Relaxed structures: amorphous Si46Zr24Al23Ti7 oxide

A learned potential made each cell by melting and quenching, and DFT then relaxed it at 0 K.

A cell of the glass, with its volume free (Al8O64Si16Ti2Zr8), relaxed in r2SCAN+rVV10:
98
Lattice="10.7411 0 0 0 10.7411 0 0 0 10.7411" pbc="T T T"
O 9.183 10.606 0.026
Si 2.681 2.886 0.344
O 8.682 2.534 0.405
O 6.809 10.015 0.836
O 8.537 8.161 0.852
O 2.522 8.348 0.939
O 3.179 1.455 0.978
O 5.892 2.081 1
O 6.494 5.572 1.052
O 0.371 7.235 1.188
Si 5.489 9.044 1.231
Si 8.397 9.726 1.175
Zr 7.243 3.68 1.384
O 2.203 3.966 1.416
O 4.059 5.884 1.61
O 4.344 10.105 1.716
Ti 4.777 1.195 2.172
Si 1.489 7.871 2.17
O 5.871 7.944 2.291
Al 2.647 5.203 2.516
O 8.704 4.252 2.58
Ti 5.588 6.151 2.644
O 8.836 10.194 2.614
O 5.648 4.027 2.912
O 1.996 6.681 3.112
O 1.083 9.168 3.06
O 6.151 0.671 3.278
O 4.011 2.074 3.545
O 8.997 1.928 3.666
Si 9.434 3.521 3.818
O 0.297 3.63 3.947
Si 8.976 0.347 3.957
Si 4.549 3.519 4.034
O 3.158 4.421 4.039
O 5.646 6.188 4.439
Si 0.876 9.616 4.598
O 10.344 10.644 4.69
Si 6.194 0.116 4.796
O 5.369 9.523 5.006
O 7.817 10.696 5.007
O 8.722 4.141 5.157
O 2.107 10.465 5.175
O 5.218 3.636 5.496
Zr 1.464 4.011 5.527
O 0.636 8.342 5.544
O 0.319 5.712 5.787
O 2.181 2.229 5.925
O 5.647 1.128 5.969
Zr 5.351 5.757 6.391
Si 2.053 0.724 6.462
Si 0.266 7.12 6.518
O 7.288 8.161 6.51
Al 5.643 8.763 6.528
Al 6.267 2.695 6.631
O 3.368 5.255 6.611
O 10.333 2.876 6.733
Si 8.764 3.639 6.706
O 8.045 2.112 6.798
O 4.599 7.463 6.828
O 7.053 4.359 7.032
Al 9.644 1.162 7.161
O 9.619 7.554 7.248
O 0.646 0.477 7.317
Si 8.452 8.692 7.447
O 3.183 0.34 7.501
O 9.132 10.171 7.505
Al 4.828 0.694 7.681
O 1.544 4.324 7.747
O 1.418 6.958 7.73
O 5.778 9.945 7.836
Si 2.462 5.678 7.877
O 5.363 2.337 8.105
O 9.03 4.292 8.228
O 5.807 5.828 8.64
Al 7.431 4.97 8.798
O 9.767 1.532 8.985
Zr 0.162 3.686 9.03
O 7.803 8.673 9.069
O 1.954 9.096 9.228
Zr 0.252 10.186 9.194
O 3.085 6 9.366
O 7.145 0.94 9.578
Al 6.197 9.992 9.562
O 4.717 0.482 9.735
O 10.242 8.23 9.651
O 8.299 6.182 9.767
Al 5.594 2.197 9.889
O 0.413 5.397 9.895
O 1.553 2.644 9.978
O 6.613 3.824 9.998
Si 8.62 1.31 10.139
Zr 1.283 7.197 10.143
Si 8.729 7.658 10.057
O 4.098 3.433 10.338
Zr 4.918 5.334 10.338
O 5.118 8.698 10.422
O 1.139 0.154 10.738
Zr 3.005 10.209 10.697

A cell of the glass, with its volume free (Al8O66Si16Ti3Zr8), relaxed in r2SCAN+rVV10:
101
Lattice="10.7648 0 0 0 10.7648 0 0 0 10.7648" pbc="T T T"
O 1.593 2.142 0.254
O 9.144 9.03 0.486
O 8.799 0.898 0.574
Si 5.029 3.446 0.815
O 8.676 3.811 0.771
O 4.403 1.949 1.058
O 9.717 6.384 1.091
Zr 4.139 8.929 1.086
Si 0.569 6.857 1.223
O 5.383 10.307 1.406
Si 8.98 10.292 1.401
O 4.518 4.827 1.54
Zr 2.616 1.185 1.571
O 1.756 5.928 1.804
Al 9.076 4.915 1.979
O 6.147 3.033 2.229
O 0.528 8.074 2.308
O 2.553 9.761 2.305
O 10.231 10.462 2.39
O 7.708 10.323 2.45
Zr 5.92 1.018 2.647
O 2.396 3.403 2.591
O 4.549 7.654 2.567
Ti 3.128 4.986 2.755
O 7.599 5.337 2.883
O 10.305 4.33 3.047
O 1.242 1.306 3.141
Si 1.615 8.802 3.24
Al 6.202 4.317 3.44
O 4.101 1.132 3.523
O 8 7.895 3.526
Si 0.047 0.357 3.715
Si 7.586 9.39 3.826
Zr 0.775 3.21 4.028
O 4.513 4.477 4.063
O 2.49 7.823 4.159
O 5.996 9.683 4.152
O 7.062 1.512 4.325
O 0.869 9.812 4.394
Zr 4.602 8.224 4.457
O 10.031 1.471 4.557
Zr 8.011 6.264 4.712
O 2.201 5.02 4.802
O 8.618 10.022 4.909
O 7.075 4.234 5.028
O 6.041 6.925 4.988
Si 3.668 1.361 5.088
O 9.924 6.666 5.075
O 2.474 2.471 5.267
Ti 8.143 0.925 5.583
O 3.273 10.63 5.611
Al 3.518 3.996 5.695
O 4.8 2.349 5.774
O 0.076 4.009 5.8
Zr 0.876 6.308 5.82
Al 6.107 3.445 6.241
Al 1.762 9.846 6.162
O 4.95 4.92 6.529
O 4.324 7.702 6.544
O 1.666 8.122 6.494
O 8.79 2.331 6.636
Al 5.698 6.555 6.741
O 0.561 0.155 6.782
O 6.851 0.264 6.81
O 7.533 6.345 6.928
Si 9.949 3.389 6.993
O 3.168 3.815 7.674
O 9.323 4.677 7.654
O 0.518 6.224 7.749
Al 3.015 7.907 7.678
O 0.315 2.627 7.981
O 6.085 3.29 7.979
Si 0.553 0.99 8.118
O 2.733 9.562 8.124
Si 8.474 5.904 8.226
Si 6.33 10.458 8.226
O 6.276 8.806 8.298
Ti 4.816 4.382 8.535
O 5.507 6.318 8.579
O 4.839 0.282 8.672
O 2.147 1.131 8.661
O 2.77 6.583 8.756
O 9.124 7.152 8.988
O 10.144 0.489 9.106
Si 3.296 10.716 9.087
Si 1.241 6.286 9.199
O 7.449 0.099 9.325
O 8.455 2.536 9.333
Zr 2.058 3.262 9.435
O 7.718 5.136 9.44
Si 5.862 7.689 9.456
Si 8.717 1 9.726
O 0.999 4.829 9.863
O 4.451 8.213 10.031
O 3.906 3.77 10.129
Si 7.813 3.734 10.22
O 0.888 7.329 10.444
O 6.238 3.502 10.513
O 6.924 7.496 10.632
Al 8.683 7.489 10.651
O 3.055 10.526 10.679

A cell of the glass, with its volume free (Al8O66Si16Ti2Zr9), relaxed in r2SCAN+rVV10:
101
Lattice="11.158 0 0 0 11.158 0 0 0 11.158" pbc="T T T"
O 8.371 2.768 0.117
O 7.026 4.976 0.06
Al 2.932 9.859 0.066
Si 9.057 1.302 0.205
O 1.551 8.681 0.335
Si 6.4 8.264 0.432
O 10.615 1.478 0.491
O 2.114 4.776 0.908
Si 7.95 4.071 1.003
Zr 1.155 0.745 1.145
O 8.294 0.328 1.236
O 7.702 7.746 1.29
O 5.128 8.291 1.407
O 9.261 4.829 1.615
O 2.917 10.716 1.658
O 11.047 7.396 1.791
Si 0.875 8.721 1.876
O 1.767 2.375 2.071
O 0.332 10.262 2.054
O 7.045 3.636 2.266
Si 2.166 3.933 2.294
Si 8.109 0.236 2.845
Zr 10.49 5.681 2.884
O 3.562 4.098 3.047
Ti 7.921 8.083 3.038
O 1.97 8.475 3.044
Al 4.977 8.054 3.129
O 1.039 4.734 3.169
O 6.909 1.216 3.295
O 7.825 9.873 3.287
O 9.441 0.78 3.573
Si 6.985 2.8 3.643
O 6.499 7.413 3.731
O 4.662 9.635 3.744
O 3.888 6.89 3.842
Zr 3.013 10.48 3.775
O 9.288 7.11 3.94
O 5.53 3.085 4.311
O 3.729 1.048 4.485
Al 2.298 7.445 4.535
O 10.587 9.309 4.522
O 8.099 3.236 4.673
Zr 4.202 5.002 4.71
O 0.494 6.946 4.848
O 10.349 4.783 4.857
Si 10.288 7.838 5.045
O 1.092 0.589 5.134
Zr 10.329 0.023 5.156
Si 4.7 2.024 5.279
O 2.528 9.035 5.384
O 2.471 5.792 5.468
Al 0.806 5.133 5.597
Al 9.379 3.614 5.721
O 1.275 3.445 5.97
O 3.901 3.229 6.066
O 5.657 5.417 6.052
O 10.202 2.042 6.226
O 5.711 1.258 6.262
Ti 1.103 1.824 6.511
O 9.592 7.8 6.49
O 9.6 10.432 6.854
Si 2.789 9.233 7.017
O 4.263 9.816 7.277
O 9.385 4.308 7.361
O 0.619 5.487 7.47
Si 5.302 5.939 7.526
O 2.48 7.782 7.597
Si 9.574 9.001 7.628
O 1.723 10.255 7.615
O 7.797 2.024 7.673
O 5.495 7.489 7.712
Si 6.369 1.286 7.767
O 2.582 1.607 7.787
O 3.731 5.338 7.842
Al 2.183 6.213 8.086
O 0.222 1.131 8.211
Zr 3.793 3.169 8.173
Zr 9.644 2.11 8.364
Si 10.468 4.961 8.436
O 6.488 10.983 8.391
O 10.898 8.714 8.546
O 8.271 8.993 8.58
O 5.376 2.207 8.694
Zr 5.524 9.245 8.72
Al 1.701 0.357 8.752
O 6.046 5.125 8.761
O 10.695 3.583 9.27
O 10.128 6.175 9.441
O 2.739 3.633 9.782
O 1.939 6.164 9.845
O 8.912 0.555 9.902
O 4.104 9.419 10.078
Al 8.412 9.931 10.079
Si 5.886 5.633 10.302
O 6.128 7.244 10.338
Zr 10.999 7.811 10.274
O 1.946 0.098 10.47
Si 2.794 5.009 10.636
O 4.383 5.364 10.842
O 6.814 9.602 10.766
O 9.708 9.069 10.92

A cell of the glass, with its volume free (Al8O66Si16Ti3Zr8), relaxed in r2SCAN+rVV10:
101
Lattice="11.1955 0 0 0 11.1955 0 0 0 11.1955" pbc="T T T"
Si 0.695 1.618 0.107
O 0.785 11.178 0.101
Ti 6.386 2.507 0.269
O 0.715 5.806 0.604
Ti 2.464 6.106 0.556
O 3.834 11.094 0.577
Ti 7.739 7.487 0.971
O 5.951 8.028 1.111
O 6.025 3.944 1.202
O 3.157 7.701 1.296
O 9.324 1.166 1.448
O 3.339 4.834 1.428
Zr 2.201 9.717 1.385
O 8.93 8.962 1.478
O 6.332 1.191 1.584
O 0.402 2.363 1.558
Zr 7.973 11.04 1.58
Si 4.638 7.91 2.054
O 8.063 6.482 2.326
O 0.395 9.252 2.26
O 2.451 0.151 2.565
Zr 4.73 0.227 2.612
O 4.138 9.378 2.608
Al 10.021 2.107 2.701
O 3.965 2.371 2.701
Zr 4.757 4.262 2.727
Si 10.059 9.181 2.713
O 4.87 6.629 3.019
Zr 1.88 2.023 3.08
O 6.644 10.305 3.096
O 8.735 3.029 3.396
O 9.298 10.512 3.369
O 11.132 1.524 3.903
O 9.63 8.141 3.893
O 6.49 4.496 4.029
Al 8.58 6.741 3.963
O 1.938 3.561 4.333
O 4.725 0.541 4.537
Si 8.01 3.981 4.483
Zr 7.794 9.582 4.529
O 7.174 7.646 4.669
O 3.998 4.926 4.823
O 8.897 5.294 4.754
O 2.136 0.928 4.96
Zr 5.477 6.407 5.074
Al 0.429 0.934 5.488
Si 3.629 1.04 5.598
Si 2.947 3.91 5.557
O 4.228 7.765 5.831
O 7.911 3.182 5.917
O 3.833 2.595 5.995
O 1.84 8.963 6.057
O 7.053 10.47 6.064
O 11.003 10.634 6.064
O 0.375 2.082 6.739
O 10.543 8.132 6.681
O 3.676 0.039 6.827
O 6.051 5.686 6.75
Si 3.031 8.163 6.8
Si 0.392 9.329 6.768
O 2.15 4.426 6.874
O 10.561 5.232 6.989
Si 7.702 2.843 7.463
O 6.928 1.439 7.565
Si 6.962 11.038 7.57
Zr 0.178 3.704 7.713
Al 10.231 6.779 7.693
O 2.315 6.958 7.653
O 9.171 2.696 8.245
Si 5.806 5.11 8.235
O 8.582 6.803 8.177
O 3.522 9.017 8.153
Si 4.057 10.557 8.21
O 8.269 10.484 8.324
O 6.857 3.871 8.372
Al 2.701 5.302 8.433
O 0.841 9.463 8.394
O 5.656 10.521 8.381
O 4.304 4.684 8.497
O 0.077 6.931 9.195
Al 1.694 7.82 9.224
O 3.274 0.223 9.318
O 1.327 4.472 9.267
O 6.222 6.279 9.284
Si 7.689 6.928 9.463
Si 8.35 9.89 9.823
Si 9.403 2.936 9.88
O 9.991 4.425 9.871
O 2.729 6.469 9.977
O 7.522 8.488 9.96
Al 0.352 9.959 10.055
O 10.758 2.024 10.196
Al 0.134 5.468 10.196
O 9.886 9.711 10.173
O 4.89 2.018 10.531
Si 3.586 1.069 10.665
O 8.06 2.648 10.682
O 1.584 8.859 10.709
O 8.286 6.338 10.871
O 7.574 10.846 10.861
O 2.258 2.003 10.975

A cell of the glass, with its volume free (Al8O66Si16Ti2Zr9), relaxed in r2SCAN+rVV10:
101
Lattice="10.9495 0 0 0 10.9495 0 0 0 10.9495" pbc="T T T"
O 3.661 6.787 0.107
Si 2.645 3.652 0.214
O 7.163 3.805 0.235
O 8.688 6.062 0.329
O 0.183 1.136 0.416
O 9.773 3.902 0.538
Si 4.411 10.288 0.592
O 0.435 6.455 0.679
O 6.081 6.272 0.813
O 5.193 8.905 0.838
Zr 1.908 7.771 0.904
Zr 5.207 2.535 0.994
Si 8.413 4.603 1.008
O 1.378 3.394 1.129
O 3.897 4.354 1.084
O 2.868 9.942 1.052
Al 1.332 10.82 1.224
Al 10.739 2.696 1.291
O 5.111 0.601 1.354
Al 4.469 5.963 1.499
O 8.907 8.651 1.489
O 0.492 9.267 1.631
O 9.543 1.959 2.308
O 3.136 6.979 2.478
O 8.012 4.664 2.557
Si 10.096 8.959 2.563
O 5.68 3.397 2.833
O 1.424 0.592 2.862
O 3.384 2.363 3.222
O 5.25 6.095 3.255
O 10.504 7.627 3.376
O 9.764 10.173 3.524
O 3.835 10.888 3.722
Si 2.627 1.061 3.845
Ti 7 5.466 3.841
Si 4.09 7.137 3.792
O 4.856 8.543 3.848
Zr 9.973 1.192 4.006
Si 4.652 3.025 4.035
O 10.291 5.119 4.154
O 8.162 6.803 4.242
O 0.4 2.558 4.305
Si 9.801 6.608 4.43
Si 4.734 9.948 4.619
O 4.005 4.238 4.866
O 5.351 1.981 5.018
O 3.286 6.705 5.114
O 8.313 1.851 5.161
Al 0.183 4.007 5.157
O 6.305 10.352 5.169
O 2.376 1.226 5.442
O 6.679 4.916 5.51
Al 6.742 1.189 5.551
Si 3.181 5.222 5.836
O 1.665 4.634 5.937
O 10.232 6.954 5.95
O 3.909 9.673 5.981
O 10.305 0.643 6.13
O 5.718 7.8 6.452
Al 6.955 9.185 6.539
O 10.264 3.67 6.748
O 8.575 9.115 7.012
Si 2.487 1.353 7.065
Zr 9.121 2.008 7.181
O 4.003 5.391 7.238
Si 4.569 8.787 7.165
O 7.075 1.152 7.301
Al 0.104 10.656 7.321
Zr 6.243 5.727 7.384
O 4.047 1.425 7.502
O 1.862 10.872 7.628
O 1.685 2.566 7.743
Zr 9.649 7.557 7.698
O 7.941 6.527 7.817
O 0.26 9.011 7.837
O 5.762 9.758 7.805
O 1.594 6.207 7.867
Zr 0.863 4.433 8.087
O 3.314 8.441 8.08
Zr 5.423 0.712 8.618
O 10.331 0.783 8.607
O 6.367 4.158 8.614
Al 1.79 9.294 8.763
O 8.595 2.783 9.003
O 5.275 6.889 8.985
Zr 3.183 6.441 9.052
O 10.376 5.545 9.167
Si 7.195 3.226 9.621
O 2.318 4.548 9.802
O 1.864 7.917 9.892
O 4.387 10.601 9.942
O 6.218 1.949 10.04
O 9.838 7.871 10.013
Si 10.621 0.217 10.102
O 1.05 10.302 10.113
O 7.354 8.572 10.222
O 9.27 10.38 10.502
Si 10.148 6.297 10.584
Ti 5.846 7.603 10.654
O 3.51 2.303 10.84
Si 8.793 8.867 10.842

A cell of the glass, with its volume free (Al8O66Si16Ti3Zr8), relaxed in r2SCAN+rVV10:
101
Lattice="11.0114 0 0 0 11.0114 0 0 0 11.0114" pbc="T T T"
O 7.702 0.258 0.122
O 9.51 5.969 0.179
O 1.744 9.808 0.194
O 9.742 10.047 0.239
Al 0.195 9.043 0.342
O 1.817 6.884 0.401
O 10.875 3.828 0.508
Ti 5.91 0.827 0.71
Si 0.705 2.453 0.672
O 3.89 1.059 0.785
O 5.477 10.17 0.94
O 3.99 8.177 1.047
Zr 6.086 8.229 1.065
O 10.704 1.377 1.321
Si 9.997 4.904 1.295
O 3.857 5.669 1.508
Si 2.893 7.073 1.544
O 1.95 2.67 1.7
O 8.602 4.212 1.841
Zr 8.978 0.517 1.855
O 0.028 8.539 1.975
Si 3.243 1.788 2.11
O 6.89 1.334 2.231
O 10.817 5.547 2.486
O 6.495 5.755 2.559
O 4.395 2.8 2.656
O 6.932 8.351 2.705
O 2.208 7.446 2.971
O 2.899 0.585 3.104
Zr 4.797 4.69 3.138
Si 7.699 4.795 3.055
O 8.917 10.142 3.116
Si 0.875 8.389 3.292
O 6.739 3.673 3.771
O 8.72 1.655 3.91
Al 6.957 1.936 3.903
Al 7.701 9.216 3.989
O 1.272 9.699 4.107
O 8.785 5.249 4.203
Al 10.613 5.765 4.17
O 3.678 5.432 4.449
O 10.915 7.542 4.387
O 6.433 10.243 4.635
Zr 2.096 0.31 4.871
O 0.267 1.473 4.906
O 2.587 2.556 4.921
O 0.887 4.805 4.944
O 8.421 8.141 5.124
Si 9.666 1.61 5.238
O 6.1 1.651 5.434
Al 2.407 5.542 5.619
Si 5.673 0.075 5.741
O 4.055 0.378 5.681
O 9.746 3.211 5.678
Si 9.842 7.798 5.745
Ti 0.902 3.125 5.915
Al 8.951 4.768 5.959
O 9.981 6.185 6.109
O 2.15 7.134 6.218
O 9.237 0.515 6.298
Zr 3.92 2.505 6.371
O 5.097 4.145 6.379
O 2.46 4.173 6.822
O 10.316 8.848 6.82
O 2.019 9.857 6.759
O 1.989 1.389 6.948
O 7.612 4.768 6.938
O 4.251 8.55 6.954
Si 2.643 8.345 7.143
O 5.896 10.563 7.269
Si 6.208 4.366 7.517
Al 9.821 10.391 7.523
O 0.257 3.308 7.596
Si 1.74 0.06 7.913
O 6.656 8.106 7.869
Si 5.385 9.162 7.941
O 6.296 2.939 8.333
O 0.226 10.983 8.355
O 3.739 2.704 8.548
O 5.835 5.509 8.671
O 2.329 8.054 8.692
O 8.607 10.226 8.748
Zr 1.703 3.745 8.837
O 8.809 6.602 8.833
O 2.924 11.004 8.978
O 0.378 5.584 9.218
Ti 7.117 7.086 9.22
Si 5.138 2.445 9.36
O 2.898 5.408 9.506
O 4.934 9.136 9.491
Al 1.652 6.827 9.687
Si 10.116 6.476 9.783
O 5.503 0.983 9.885
O 10.933 7.867 10.01
O 1.354 2.331 10.195
Si 8.425 10.025 10.291
Zr 4.635 5.316 10.46
O 7.57 8.617 10.54
O 5.151 3.448 10.678
Zr 3.53 10.193 10.676
O 6.151 6.581 10.833
